Relaxed structures from a DFT study of interstitial O near the interface of amorphous HfO2 on amorphous InGaZn4O7

They can include metastable forms and reference structures, such as a clean host or a free molecule. Learned potentials proposed many of the starting structures, and made any amorphous part.

A periodic cell (Ga11Hf40In11O158Zn44, charge -2), relaxed in r2SCAN:
264
Lattice="11 0 0 0 11 0 0 0 26.5684" pbc="T T T"
O 4.396 8.579 0.122
O 10.945 7.099 0.56
O 2.939 6.456 0.657
In 1.463 2.514 0.83
O 6.759 8.934 0.928
O 9.707 9.472 0.899
Zn 0.128 10.776 1.039
Zn 7.338 7.077 1.099
O 6.167 5.518 1.321
Zn 5.907 1.752 1.42
Zn 2.852 8.341 1.429
O 1.855 9.943 1.406
O 1.27 4.47 1.457
O 5.17 10.94 1.518
In 7.974 10.473 1.601
O 10.848 1.56 2.019
Zn 4.42 6.007 1.958
Zn 3.318 0.031 2.107
Zn 10.143 7.902 2.181
O 7.799 1.408 2.313
O 2.623 1.828 2.442
Zn 5.515 9.11 2.514
O 5.419 3.175 2.607
O 8.885 4.099 2.685
Zn 6.91 4.335 2.704
Ga 9.288 2.335 2.782
O 8.404 7.231 2.778
O 4.2 7.778 2.877
Zn 1.47 5.162 3.199
O 3.459 5.367 3.561
O 0.099 6.49 3.646
O 7.02 9.933 3.595
Zn 0.978 1.796 3.69
In 3.728 3.175 3.724
O 10.231 9.16 3.927
O 3.964 10.568 3.982
In 9.008 5.702 4.121
Zn 5.758 0.204 4.404
O 1.697 3.483 4.397
O 9.934 1.847 4.519
Zn 8.195 8.711 4.507
O 7.063 4.855 4.63
Ga 3.559 6.989 4.612
O 2.163 8.364 4.564
Ga 0.386 7.939 4.763
Zn 10.119 10.919 4.767
O 5.002 2.02 5.043
O 1.252 0.288 5.083
Ga 2.729 10.03 5.163
Zn 6.358 3.316 5.479
O 8.238 7.19 5.673
O 5.018 7.364 5.695
Zn 0.978 4.666 5.84
O 9.989 4.945 5.852
O 2.337 6.051 6.046
Zn 9.518 3.044 6.105
Zn 6.48 6.116 6.094
O 8.869 10.339 6.136
O 5.983 10.808 6.408
Ga 1.16 1.363 6.623
O 0.074 7.921 6.575
O 7.743 2.38 6.726
Zn 4.665 1.295 6.797
O 5.29 4.441 6.833
Zn 5.302 8.941 6.796
O 0.431 3.007 6.883
O 3.276 9.524 6.887
Ga 7.667 0.467 6.964
Zn 3.636 5.274 7.326
In 9.404 6.582 7.343
O 2.822 1.148 7.387
Zn 1.902 7.697 7.489
Zn 10.224 9.566 7.454
O 0.01 0.374 7.673
O 7.522 5.571 7.947
O 5.206 2.01 8.532
In 6.487 3.703 8.452
O 3.35 6.849 8.507
O 6.172 8.36 8.493
Ga 2.644 10.516 8.488
Zn 0.596 3.878 8.681
O 10.634 5.547 8.687
O 7.668 0.256 8.783
O 2.554 4.129 8.827
O 9.359 8.374 8.763
O 1.367 9.193 8.775
Zn 3.292 2.375 9.251
Ga 0.205 0.958 9.424
Zn 4.403 8.329 9.407
Zn 5.743 0.511 9.637
In 6.701 6.521 9.637
O 4.158 10.293 9.629
O 2.006 0.826 9.835
O 10.622 2.624 9.802
In 7.77 9.357 9.905
O 5.279 4.962 10.001
In 3.15 5.625 10.284
O 7.324 3.174 10.419
Ga 10.313 5.947 10.439
In 0.048 8.981 10.43
O 10.093 10.899 10.37
Zn 8.22 1.407 10.458
O 8.47 6.101 10.82
O 0.699 7.062 10.899
O 3.795 7.518 11.045
O 4.063 2.129 11.072
O 6.509 7.99 11.109
O 6.907 0.006 11.152
Zn 5.529 3.449 11.385
Zn 8.441 4.309 11.647
O 9.12 8.881 11.561
In 3.356 10.994 11.618
O 10.466 4.58 11.706
Zn 10.784 2.652 11.766
O 1.601 9.806 11.952
O 2.405 4.75 12.059
Zn 2.19 7.912 12.218
O 9.083 1.661 12.29
Zn 9.458 10.697 12.261
Zn 2.759 2.792 12.395
Zn 8.13 7.442 12.47
Ga 5.068 7.898 12.468
O 4.72 9.717 12.738
O 1.057 1.89 12.961
Zn 0.62 5.46 13.033
Zn 6.375 10.783 13.011
O 5.182 4.043 13.211
O 3.748 0.978 13.52
O 3.661 7.145 13.515
O 8.175 4.151 13.565
O 6.412 7.111 13.554
O 1.161 7.183 13.714
Zn 1.081 10.911 13.725
O 6.565 1.64 13.828
Zn 3.535 5.201 13.767
O 9.369 6.7 13.844
Ga 8.282 2.327 13.884
O 10.22 10.076 13.912
Zn 6.485 5.172 14.013
Zn 10.58 8.155 14.287
O 2.964 3.299 14.375
O 7.185 9.644 14.371
O 10.941 4.317 14.618
Hf 4.828 2.292 14.706
Zn 4.134 10.308 14.754
O 2.224 9.787 14.898
Hf 1.157 2.753 15.006
O 9.375 1.609 15.178
Hf 9.286 5.324 15.319
Hf 2.568 7.729 15.286
Hf 8.789 10.411 15.408
O 4.569 8.473 15.547
O 1.017 0.909 15.603
Hf 6.59 7.915 15.591
O 2.901 5.784 15.698
O 7.291 5.942 15.653
O 4.838 0.757 16.076
O 5.089 3.818 16.083
O 0.606 8.027 16.079
O 8.588 8.375 16.076
O 8.212 3.817 16.235
O 7.601 0.572 16.569
O 10.247 10.094 16.692
O 1.853 3.308 16.841
Hf 1.318 10.274 16.866
O 9.824 6.047 17.139
O 5.428 6.503 17.089
Hf 8.787 2.156 17.234
Hf 3.367 4.68 17.275
O 2.723 8.73 17.29
O 6.251 9.137 17.272
Hf 6.597 4.756 17.384
Hf 10.141 8.049 17.451
Hf 5.937 0.116 17.709
Hf 4.502 8.066 17.966
O 1.952 0.69 18.103
O 10.288 3.562 18.091
O 10.166 1.086 18.344
O 7.294 2.877 18.364
Hf 0.933 2.299 18.526
O 3.015 6.245 18.521
O 4.939 4.261 18.578
O 0.309 9.408 18.67
O 7.695 5.867 18.796
O 8.78 8.655 18.928
O 4.618 9.972 18.865
O 7.519 0.28 19.061
O 2.347 3.793 19.248
Hf 9.595 5.146 19.206
O 5.143 1.512 19.26
O 0.286 6.826 19.342
Hf 9.386 10.599 19.564
O 5.559 7.508 19.78
Hf 4.22 3.217 20.126
Hf 1.848 5.67 20.149
Hf 7.624 7.64 20.207
Hf 7.235 1.988 20.343
O 8.663 3.648 20.421
Hf 1.055 8.766 20.383
O 0.659 1.984 20.535
Hf 4.354 10.95 20.545
O 2.393 10.296 20.602
O 10.948 4.664 20.758
O 9.011 1.12 20.87
O 2.64 7.544 20.874
O 8.973 6.41 20.965
O 10.879 10.329 21.071
O 3.356 1.638 21.212
O 5.918 3.401 21.156
O 3.581 4.975 21.261
O 8.352 9.512 21.299
O 6.169 0.494 21.438
Hf 10.044 2.74 21.566
Hf 4.691 7.33 21.629
Hf 1.595 0.71 21.87
O 4.723 9.41 21.861
O 6.716 7.94 22.12
O 10.965 7.95 22.066
O 1.379 5.844 22.389
Hf 10.197 5.893 22.5
O 5.776 5.855 22.634
O 7.842 2.496 22.707
Hf 6.629 9.984 22.656
O 1.705 3.146 22.916
Hf 9.898 9.837 22.852
O 10.835 1.116 22.969
Hf 6.539 4.038 23.012
O 1.588 9.709 23.039
O 10.297 3.913 23.224
Hf 2.913 4.582 23.17
O 3.633 7.279 23.392
Hf 1.606 7.675 23.4
O 8.279 5.441 23.483
O 8.281 10.832 23.583
O 4.617 3.443 23.653
O 2.379 0.938 23.817
O 8.869 8.195 23.754
Hf 7.106 7.054 24.068
O 5.716 0.592 24.265
Hf 0.512 2.432 24.496
O 10.996 6.712 24.491
O 6.093 8.876 24.489
Hf 7.754 1.462 24.65
O 10.739 9.691 24.788
Hf 4.064 1.835 24.867
Zn 9.126 4.105 24.915
O 2.486 5.631 24.867
O 7.171 3.53 25.014
Hf 1.823 10.384 25.035
O 9.534 2.063 25.139
O 5.615 6.077 25.253
O 2.139 8.363 25.263
Hf 3.92 7.117 25.467
O 2.379 2.907 25.552
Hf 9.86 8.069 25.632
O 10.973 4.091 25.746
O 3.66 10.987 25.793
O 8.181 7 25.907
O 0.814 0.874 26.065
Hf 5.564 10.148 26.052
O 7.279 0.357 26.333
Zn 5.892 4.365 26.279
O 5.06 2.588 26.416
Hf 1.084 5.64 26.38

A periodic cell (Ga11Hf40In11O158Zn44, charge -1, net moment 1 μB), relaxed in r2SCAN:
264
Lattice="11 0 0 0 11 0 0 0 26.5684" pbc="T T T"
O 4.39 8.589 0.128
O 10.95 7.108 0.568
O 2.939 6.458 0.658
In 1.491 2.519 0.823
O 6.76 8.943 0.935
O 9.71 9.483 0.903
Zn 0.133 10.789 1.045
Zn 7.34 7.088 1.12
O 6.175 5.527 1.327
Zn 5.915 1.765 1.427
Zn 2.853 8.348 1.443
O 1.86 9.954 1.403
O 1.282 4.47 1.455
O 5.182 10.953 1.524
In 7.977 10.483 1.608
O 10.864 1.572 2.011
Zn 4.428 6.011 1.961
Zn 3.326 0.038 2.104
Zn 10.156 7.916 2.19
O 7.809 1.422 2.312
O 2.64 1.839 2.438
Zn 5.52 9.12 2.531
O 5.429 3.193 2.605
O 8.902 4.112 2.676
Zn 6.928 4.343 2.702
Ga 9.304 2.347 2.772
O 8.416 7.245 2.787
O 4.208 7.782 2.874
Zn 1.479 5.165 3.198
O 3.465 5.376 3.565
O 0.114 6.496 3.644
O 7.033 9.943 3.596
Zn 0.991 1.809 3.684
In 3.741 3.185 3.725
O 10.25 9.167 3.922
O 3.983 10.569 3.972
In 9.028 5.708 4.118
Zn 5.773 0.22 4.398
O 1.713 3.49 4.399
O 9.951 1.859 4.511
Zn 8.209 8.714 4.502
O 7.085 4.863 4.627
Ga 3.574 6.997 4.611
O 2.179 8.368 4.557
Zn 10.138 10.93 4.747
Ga 0.403 7.945 4.76
O 5.019 2.03 5.038
O 1.271 0.297 5.073
Ga 2.744 10.036 5.152
Zn 6.373 3.328 5.47
O 8.259 7.198 5.674
O 5.034 7.367 5.692
Zn 1.003 4.672 5.845
O 10.014 4.952 5.849
Zn 9.538 3.053 6.096
O 2.356 6.064 6.064
Zn 6.504 6.126 6.085
O 8.888 10.353 6.118
O 5.999 10.816 6.4
Ga 1.18 1.368 6.613
O 0.094 7.93 6.572
O 7.76 2.393 6.723
Zn 4.687 1.302 6.792
O 5.317 4.451 6.837
Zn 5.319 8.947 6.786
Ga 7.684 0.477 6.945
O 0.449 3.009 6.885
O 3.293 9.528 6.874
Zn 3.67 5.292 7.326
In 9.436 6.581 7.33
O 2.844 1.159 7.38
Zn 10.23 9.574 7.421
Zn 1.934 7.7 7.484
O 0.048 0.364 7.67
O 7.562 5.564 7.942
In 6.528 3.696 8.437
O 5.23 2.017 8.53
O 3.39 6.86 8.526
O 6.193 8.361 8.477
Ga 2.668 10.52 8.468
Zn 0.614 3.882 8.678
O 10.664 5.559 8.685
O 7.694 0.263 8.763
O 2.571 4.142 8.835
O 9.388 8.389 8.756
O 1.413 9.184 8.781
Zn 3.317 2.386 9.226
Ga 0.228 0.961 9.415
Zn 4.428 8.336 9.422
Zn 5.781 0.508 9.615
In 6.734 6.523 9.613
O 4.186 10.3 9.609
O 2.031 0.835 9.823
O 10.634 2.625 9.796
In 7.791 9.368 9.88
O 5.313 4.971 10.008
In 3.195 5.621 10.283
Zn 8.267 1.407 10.439
O 7.353 3.169 10.414
Ga 10.338 5.954 10.433
In 0.043 8.989 10.385
O 10.106 10.916 10.368
O 8.494 6.106 10.823
O 0.704 7.085 10.907
O 6.949 0.017 11.135
O 4.063 2.167 11.064
O 3.803 7.52 11.089
O 6.526 8.008 11.065
Zn 5.554 3.45 11.371
O 9.14 8.885 11.546
In 3.365 0.032 11.569
Zn 8.472 4.302 11.627
O 10.5 4.584 11.699
Zn 10.793 2.648 11.758
O 1.614 9.841 11.936
O 2.458 4.803 12.097
Zn 2.189 7.958 12.169
O 9.107 1.652 12.3
Zn 9.47 10.686 12.264
Zn 2.769 2.818 12.391
Ga 5.144 7.954 12.426
Zn 8.188 7.439 12.454
O 4.757 9.766 12.659
O 1.073 1.903 12.957
Zn 0.649 5.461 13.026
Zn 6.422 10.792 12.993
O 5.202 4.047 13.211
O 3.752 1.007 13.492
O 8.208 4.143 13.55
O 6.472 7.111 13.504
O 3.773 7.199 13.574
O 1.234 7.192 13.68
Zn 1.086 10.919 13.695
O 6.573 1.64 13.831
Zn 3.573 5.201 13.791
Ga 8.293 2.316 13.878
O 9.411 6.712 13.865
O 10.244 10.064 13.919
Zn 6.526 5.177 13.967
Zn 10.633 8.156 14.269
O 7.257 9.635 14.333
O 2.975 3.302 14.377
O 10.965 4.314 14.608
Hf 4.838 2.308 14.697
Zn 4.105 10.373 14.653
O 2.224 9.789 14.871
Hf 1.17 2.745 14.999
O 9.356 1.585 15.195
O 4.61 8.464 15.171
Hf 9.3 5.298 15.305
Hf 2.565 7.732 15.291
Hf 8.819 10.395 15.429
O 1.015 0.901 15.6
O 7.294 5.927 15.636
Hf 6.645 7.9 15.553
O 2.917 5.784 15.678
O 4.81 0.761 16.058
O 5.068 3.824 16.089
O 0.636 7.998 16.074
O 8.566 8.385 16.141
O 8.201 3.8 16.225
O 7.589 0.515 16.597
O 10.29 10.055 16.713
O 1.856 3.298 16.838
Hf 1.355 10.269 16.848
O 9.835 6.032 17.104
O 5.415 6.554 17.052
O 6.019 9.121 17.107
Hf 8.768 2.14 17.232
O 2.882 8.736 17.168
Hf 3.362 4.665 17.262
Hf 6.603 4.755 17.381
Hf 10.189 8.015 17.484
Hf 5.878 0.103 17.695
O 1.952 0.683 18.1
O 10.275 3.54 18.073
Hf 4.483 7.949 18.137
O 10.147 1.062 18.344
O 7.266 2.866 18.346
Hf 0.918 2.288 18.524
O 3.034 6.263 18.518
O 4.933 4.287 18.572
O 0.463 9.31 18.64
O 7.709 5.854 18.762
O 8.821 8.65 18.947
O 4.673 9.917 18.942
O 7.47 0.254 19.071
O 5.115 1.507 19.245
O 2.331 3.813 19.232
Hf 9.6 5.138 19.189
O 0.241 6.744 19.284
Hf 9.34 10.612 19.581
O 5.604 7.453 19.839
Hf 4.207 3.237 20.126
Hf 1.823 5.665 20.162
Hf 7.214 1.995 20.335
Hf 7.66 7.664 20.269
O 8.655 3.637 20.399
Hf 1.086 8.814 20.428
O 0.633 1.994 20.528
O 2.404 10.33 20.637
Hf 4.368 10.971 20.574
O 10.934 4.657 20.776
O 2.662 7.549 20.833
O 8.979 1.123 20.874
O 8.961 6.39 20.973
O 5.911 3.413 21.148
O 10.86 10.343 21.055
O 3.352 1.672 21.206
O 3.552 4.95 21.276
O 8.341 9.511 21.303
O 6.165 0.519 21.463
Hf 10.015 2.747 21.577
Hf 4.699 7.346 21.688
Hf 1.59 0.759 21.882
O 4.734 9.422 21.884
O 10.958 7.937 22.059
O 6.724 7.95 22.16
O 1.382 5.847 22.384
Hf 10.188 5.89 22.512
O 7.853 2.522 22.707
O 5.761 5.864 22.664
Hf 6.631 10.001 22.689
O 1.672 3.107 22.895
Hf 9.924 9.848 22.876
O 10.824 1.114 22.981
Hf 6.53 4.045 23.015
O 1.525 9.701 23.034
O 10.284 3.917 23.236
Hf 2.881 4.544 23.182
O 3.618 7.325 23.409
Hf 1.582 7.666 23.429
O 8.274 5.456 23.491
O 4.607 3.44 23.644
O 8.296 10.854 23.578
O 2.417 0.912 23.803
O 8.87 8.222 23.777
Hf 7.112 7.065 24.106
O 5.723 0.594 24.267
Hf 0.483 2.442 24.512
O 10.981 6.718 24.497
O 6.099 8.889 24.507
Hf 7.751 1.471 24.661
O 10.736 9.713 24.814
Hf 4.071 1.832 24.871
Zn 9.111 4.125 24.932
O 2.466 5.651 24.85
O 7.159 3.539 25.013
Hf 1.825 10.392 25.038
O 9.525 2.077 25.161
O 5.609 6.092 25.272
O 2.124 8.374 25.278
O 2.373 2.926 25.516
Hf 3.913 7.126 25.48
O 10.964 4.105 25.748
Hf 9.858 8.088 25.656
O 3.659 -0.001 25.81
O 8.187 7.004 25.926
O 0.823 0.89 26.06
Hf 5.564 10.155 26.073
O 7.285 0.364 26.335
Zn 5.888 4.373 26.292
O 5.055 2.596 26.42
Hf 1.083 5.647 26.39

A periodic cell (Ga11Hf40In11O158Zn44, charge -1, net moment 1 μB), relaxed in r2SCAN:
264
Lattice="11 0 0 0 11 0 0 0 26.5684" pbc="T T T"
O 4.368 8.602 0.141
O 10.944 7.127 0.579
O 2.915 6.477 0.667
In 1.529 2.526 0.799
O 6.752 8.957 0.934
O 9.704 9.506 0.913
Zn 0.134 10.808 1.046
Zn 7.336 7.104 1.132
O 6.165 5.546 1.335
Zn 5.91 1.781 1.42
O 1.298 4.47 1.438
Zn 2.834 8.363 1.462
O 1.837 9.963 1.466
O 5.178 10.967 1.548
In 7.97 10.503 1.609
O 10.882 1.597 1.998
Zn 4.418 6.031 1.964
Zn 3.32 0.047 2.119
Zn 10.156 7.947 2.196
O 7.816 1.442 2.318
O 2.65 1.862 2.434
Zn 5.526 9.131 2.538
O 5.443 3.213 2.603
O 8.919 4.133 2.659
Zn 6.945 4.363 2.695
Ga 9.319 2.368 2.754
O 8.421 7.259 2.791
O 4.214 7.8 2.876
Zn 1.477 5.169 3.184
O 3.458 5.401 3.581
O 0.126 6.504 3.645
O 7.04 9.953 3.592
Zn 0.999 1.835 3.681
In 3.752 3.207 3.721
O 10.259 9.176 3.921
O 3.978 10.592 3.988
In 9.055 5.717 4.114
Zn 5.776 0.237 4.381
O 1.728 3.515 4.405
O 9.971 1.883 4.496
O 2.184 8.368 4.538
Zn 8.214 8.722 4.498
O 7.113 4.88 4.616
Ga 3.592 7.022 4.612
Zn 10.147 10.951 4.72
Ga 0.41 7.954 4.763
O 5.03 2.06 5.032
O 1.27 0.305 5.071
Ga 2.736 10.036 5.149
Zn 6.385 3.354 5.456
O 8.291 7.205 5.671
O 5.049 7.374 5.686
O 10.059 4.965 5.849
Zn 1.054 4.69 5.871
Zn 9.571 3.068 6.091
Zn 6.541 6.153 6.078
O 8.891 10.382 6.09
O 2.391 6.107 6.157
O 6 10.825 6.373
Ga 1.192 1.361 6.622
O 0.112 7.947 6.573
O 7.782 2.411 6.708
Zn 4.696 1.298 6.77
O 5.381 4.507 6.842
Zn 5.322 8.954 6.791
Ga 7.678 0.49 6.928
O 0.478 3.011 6.895
O 3.273 9.483 6.863
In 9.485 6.587 7.322
O 2.863 1.122 7.366
Zn 3.737 5.331 7.371
Zn 10.216 9.587 7.372
Zn 2.011 7.709 7.519
O 0.069 0.353 7.688
O 7.655 5.536 7.945
In 6.606 3.675 8.403
O 6.301 8.336 8.364
O 5.258 2.033 8.486
Ga 2.681 10.473 8.457
O 7.69 0.28 8.739
Zn 0.688 3.912 8.682
O 10.719 5.587 8.709
O 3.51 6.918 8.684
O 9.391 8.425 8.741
O 2.65 4.156 8.769
O 1.433 9.143 8.817
Zn 3.34 2.382 9.176
Ga 0.248 0.981 9.426
In 6.775 6.511 9.569
Zn 4.598 8.33 9.617
O 4.207 10.258 9.573
Zn 5.748 0.577 9.664
O 2.052 0.819 9.796
O 10.717 2.663 9.808
In 7.711 9.39 9.817
O 5.396 4.931 10.004
In 3.334 5.562 10.304
In 10.924 9.015 10.309
Zn 8.317 1.385 10.427
O 7.41 3.148 10.381
Ga 10.311 5.932 10.444
O 10.085 10.979 10.388
O 8.465 6.147 10.847
O 6.258 8.081 10.874
O 4.115 2.072 10.991
O 0.529 7.166 11.017
O 6.956 0.064 11.118
Zn 5.611 3.345 11.33
In 3.331 0.01 11.507
O 3.783 7.34 11.525
O 9.009 8.935 11.508
Zn 8.403 4.321 11.659
O 10.434 4.599 11.738
Zn 10.767 2.676 11.776
O 2.397 4.583 11.876
O 1.559 9.87 11.893
Zn 2.049 7.999 12.062
O 9.085 1.667 12.337
Zn 2.744 2.643 12.345
Zn 9.428 10.693 12.293
Zn 8.315 7.436 12.501
Ga 5.217 8.084 12.531
O 4.795 9.879 12.492
O 1.021 1.861 12.955
Zn 6.435 10.86 12.988
O 5.189 3.892 13.137
Zn 0.382 5.567 13.158
Zn 3.4 4.976 13.445
O 6.568 7.111 13.373
O 3.702 1.029 13.47
O 8.104 4.176 13.565
O 1.472 7.119 13.673
Zn 1.077 10.895 13.676
O 9.614 6.694 13.822
O 6.562 1.631 13.909
Ga 8.267 2.347 13.908
O 10.241 10.019 13.918
Zn 6.288 5.215 13.987
Zn 10.819 8.165 14.317
O 7.273 9.653 14.299
O 2.882 3.298 14.368
O 4.169 6.254 14.499
O 10.847 4.253 14.635
Zn 4.074 10.409 14.624
Hf 4.789 2.326 14.692
O 4.674 8.527 14.676
O 2.221 9.716 14.814
Hf 1.091 2.701 15.004
O 9.351 1.605 15.219
Hf 9.193 5.294 15.3
Hf 2.767 7.666 15.268
Hf 6.563 7.949 15.517
Hf 8.829 10.345 15.454
O 1.013 0.832 15.569
O 7.21 5.961 15.591
O 4.769 0.755 16.047
O 2.489 5.811 15.983
O 4.959 3.818 16.114
O 0.696 8.006 16.073
O 8.543 8.36 16.109
O 8.109 3.803 16.222
O 7.588 0.468 16.62
O 1.809 3.193 16.848
O 10.3 10.009 16.771
Hf 1.376 10.181 16.795
O 5.335 6.59 17.032
O 9.779 6.005 17.064
O 3.012 8.716 17.055
O 5.963 9.119 17.077
Hf 8.727 2.14 17.222
Hf 3.265 4.618 17.314
Hf 6.533 4.768 17.377
Hf 10.24 7.952 17.484
Hf 5.834 0.077 17.673
O 1.883 0.611 18.099
O 10.226 3.51 18.062
Hf 4.457 7.914 18.202
O 7.213 2.853 18.334
O 10.079 1.04 18.354
Hf 0.866 2.221 18.518
O 4.903 4.321 18.598
O 0.654 9.127 18.595
O 7.672 5.84 18.732
O 3.042 6.28 18.651
O 8.88 8.624 18.967
O 4.643 9.911 18.962
O 7.386 0.228 19.096
O 2.286 3.817 19.213
Hf 9.559 5.109 19.175
O 0.165 6.608 19.219
O 5.077 1.518 19.251
Hf 9.244 10.615 19.592
O 5.615 7.444 19.879
Hf 4.176 3.256 20.141
Hf 1.77 5.653 20.195
Hf 7.159 2.003 20.319
Hf 7.658 7.673 20.285
O 8.603 3.621 20.398
O 0.574 1.993 20.526
Hf 1.092 8.87 20.463
Hf 4.355 10.994 20.583
O 2.392 10.367 20.682
O 10.868 4.639 20.813
O 8.913 1.125 20.888
O 8.907 6.362 20.984
O 2.594 7.542 20.951
O 10.801 10.345 21.018
O 3.32 1.701 21.196
O 5.882 3.419 21.162
O 3.482 4.891 21.33
O 8.292 9.514 21.301
O 6.13 0.545 21.495
Hf 9.956 2.747 21.589
Hf 4.689 7.353 21.722
Hf 1.563 0.813 21.898
O 4.729 9.426 21.881
O 10.928 7.899 22.037
O 6.713 7.946 22.192
O 1.338 5.793 22.421
Hf 10.146 5.885 22.52
O 7.836 2.54 22.74
O 5.731 5.866 22.687
Hf 6.617 10.003 22.694
O 1.591 3.013 22.872
Hf 9.93 9.849 22.889
O 10.789 1.088 23.015
Hf 6.491 4.048 23.03
O 1.4 9.69 23.016
Hf 2.8 4.457 23.222
O 10.234 3.904 23.265
O 3.622 7.383 23.439
Hf 1.577 7.639 23.399
O 8.244 5.463 23.515
O 4.571 3.428 23.647
O 8.283 10.859 23.583
O 2.502 0.832 23.757
O 8.865 8.23 23.786
Hf 7.094 7.078 24.131
O 5.701 0.605 24.291
Hf 0.389 2.46 24.536
O 10.972 6.735 24.506
O 6.094 8.911 24.523
Hf 7.724 1.472 24.661
O 2.448 5.667 24.844
O 10.701 9.752 24.848
Hf 4.06 1.81 24.875
O 7.112 3.541 25.034
Zn 9.054 4.153 24.965
Hf 1.798 10.393 25.01
O 9.477 2.087 25.224
O 5.591 6.111 25.293
O 2.098 8.391 25.259
O 2.325 2.953 25.43
Hf 3.892 7.141 25.49
Hf 9.852 8.104 25.664
O 10.916 4.137 25.76
O 3.625 0.009 25.853
O 8.183 7.015 25.94
O 0.828 0.91 26.049
Hf 5.541 10.164 26.094
Zn 5.847 4.383 26.311
O 7.248 0.392 26.354
O 4.984 2.619 26.445
Hf 1.062 5.667 26.386
